Relaxed crystal structures

SrMg2TeO6 (C2/m), relaxed in r2SCAN:
{"group": "C2/m", "cell": {"a": 5.194, "b": 9.159, "c": 6.06, "beta": 102.97}, "sites": [["Te", "2a", 0, 0, 0], ["Mg", "4g", 0, 0.3292, 0], ["Sr", "2d", 0, 0.5, 0.5], ["O", "4i", 0.732, 0, 0.178], ["O", "8j", 0.2062, 0.152, 0.1788]]}

SrAl2GeO6 (C2/m), relaxed in r2SCAN:
{"group": "C2/m", "cell": {"a": 4.897, "b": 8.494, "c": 6.099, "beta": 104.76}, "sites": [["Ge", "2a", 0, 0, 0], ["Al", "4g", 0, 0.3316, 0], ["Sr", "2d", 0, 0.5, 0.5], ["O", "4i", 0.7193, 0, 0.1684], ["O", "8j", 0.2206, 0.1643, 0.1676]]}

SrAl2GeO6 (R-3), relaxed in r2SCAN:
{"group": "R-3", "cell": {"a": 4.896, "c": 17.713}, "sites": [["Ge", "3a", 0, 0, 0], ["Al", "6c", 0, 0, 0.3255], ["Sr", "3b", 0, 0, 0.5], ["O", "18f", 0.328, -0.0077, 0.0559]]}

SrAl2GeO6 (P312), relaxed in r2SCAN:
{"group": "P312", "cell": {"a": 4.882, "c": 5.969}, "sites": [["Sr", "1b", 0, 0, 0.5], ["Al", "1a", 0, 0, 0], ["Al", "1c", "1/3", "2/3", 0], ["Ge", "1e", "2/3", "1/3", 0], ["O", "6l", 0.3328, 0.002, 0.1667]]}

Sr3Cr2O5 (Immm), relaxed in r2SCAN:
{"group": "Immm", "cell": {"a": 3.47, "b": 3.943, "c": 20.869}, "sites": [["Sr", "2c", 0.5, 0.5, 0], ["Sr", "4i", 0, 0, 0.3121], ["Cr", "4i", 0, 0, 0.0959], ["O", "2a", 0, 0, 0], ["O", "4i", 0, 0, 0.1917], ["O", "4j", 0, 0.5, 0.0957]]}

SrMgZnTeO6 (P-3), relaxed in r2SCAN:
{"group": "P-3", "cell": {"a": 5.248, "c": 11.555}, "sites": [["Te", "1a", 0, 0, 0], ["Te", "1b", 0, 0, 0.5], ["Mg", "2d", "1/3", "2/3", 0.9783], ["Zn", "2d", "1/3", "2/3", 0.5317], ["Sr", "2d", "1/3", "2/3", 0.2511], ["O", "6g", 0.3014, -0.0189, 0.0904], ["O", "6g", 0.3141, 0.014, 0.5926]]}

SrAlGeO3(BO3) (P-3), relaxed in r2SCAN:
{"group": "P-3", "cell": {"a": 4.861, "c": 11.202}, "sites": [["Ge", "1a", 0, 0, 0], ["Ge", "1b", 0, 0, 0.5], ["Al", "2d", "1/3", "2/3", 0.9879], ["Sr", "2d", "1/3", "2/3", 0.2639], ["B", "2d", "1/3", "2/3", 0.5911], ["O", "6g", 0.3282, -0.0082, 0.0888], ["O", "6g", 0.6462, 0.7412, 0.5983]]}

SrAlGeO3(BO3) (P-3), relaxed in PBE0:
{"group": "P-3", "cell": {"a": 4.852, "c": 11.226}, "sites": [["Ge", "1a", 0, 0, 0], ["Ge", "1b", 0, 0, 0.5], ["Al", "2d", "1/3", "2/3", 0.988], ["Sr", "2d", "1/3", "2/3", 0.2631], ["B", "2d", "1/3", "2/3", 0.5907], ["O", "6g", 0.3278, -0.0086, 0.0884], ["O", "6g", 0.6459, 0.7406, 0.5981]]}

Sr2Al2TiGeO6(BO3)2 (P-3), relaxed in r2SCAN:
{"group": "P-3", "cell": {"a": 4.92, "c": 11.158}, "sites": [["Ge", "1a", 0, 0, 0], ["Ti", "1b", 0, 0, 0.5], ["Al", "2d", "1/3", "2/3", 0.9871], ["Sr", "2d", "1/3", "2/3", 0.2638], ["B", "2d", "1/3", "2/3", 0.5995], ["O", "6g", 0.3279, -0.0085, 0.0884], ["O", "6g", 0.6419, 0.7442, 0.6035]]}

Sr2Al2TiGeO6(BO3)2 (R-3), relaxed in r2SCAN:
{"group": "R-3", "cell": {"a": 4.922, "c": 33.419}, "sites": [["Ge", "3a", 0, 0, 0], ["Ti", "3b", 0, 0, 0.5], ["Al", "6c", 0, 0, 0.3378], ["Sr", "6c", 0, 0, 0.2453], ["B", "6c", 0, 0, 0.1334], ["O", "18f", 0.6727, 0.009, 0.0295], ["O", "18f", 0.2303, -0.0785, 0.1321]]}

SrAlGeO3(BO3) (P21/c), relaxed in r2SCAN:
{"group": "P2_1/n", "cell": {"a": 9.371, "b": 8.742, "c": 5.21, "beta": 105.11}, "sites": [["Sr", "4e", -0.0225, 0.3113, 0.2649], ["Al", "4e", -0.015, 0.9054, 0.2526], ["Ge", "4e", 0.2874, 0.0805, 0.206], ["B", "4e", 0.2811, 0.8972, 0.6982], ["O", "4e", 0.0959, 0.0755, 0.1235], ["O", "4e", 0.3836, 0.2502, 0.289], ["O", "4e", 0.3464, -0.0124, 0.9539], ["O", "4e", 0.1168, 0.9327, 0.6147], ["O", "4e", 0.3273, 0.74, 0.7614], ["O", "4e", 0.3513, 0.9625, 0.4924]]}

SrAlGeO3(BO3) (R-3), relaxed in r2SCAN:
{"group": "R-3", "cell": {"a": 4.858, "c": 33.588}, "sites": [["Ge", "3a", 0, 0, 0], ["Ge", "3b", 0, 0, 0.5], ["Al", "6c", 0, 0, 0.3375], ["Sr", "6c", 0, 0, 0.2454], ["B", "6c", 0, 0, 0.1362], ["O", "18f", 0.6723, 0.0088, 0.0296], ["O", "18f", 0.0742, -0.2387, 0.1339]]}
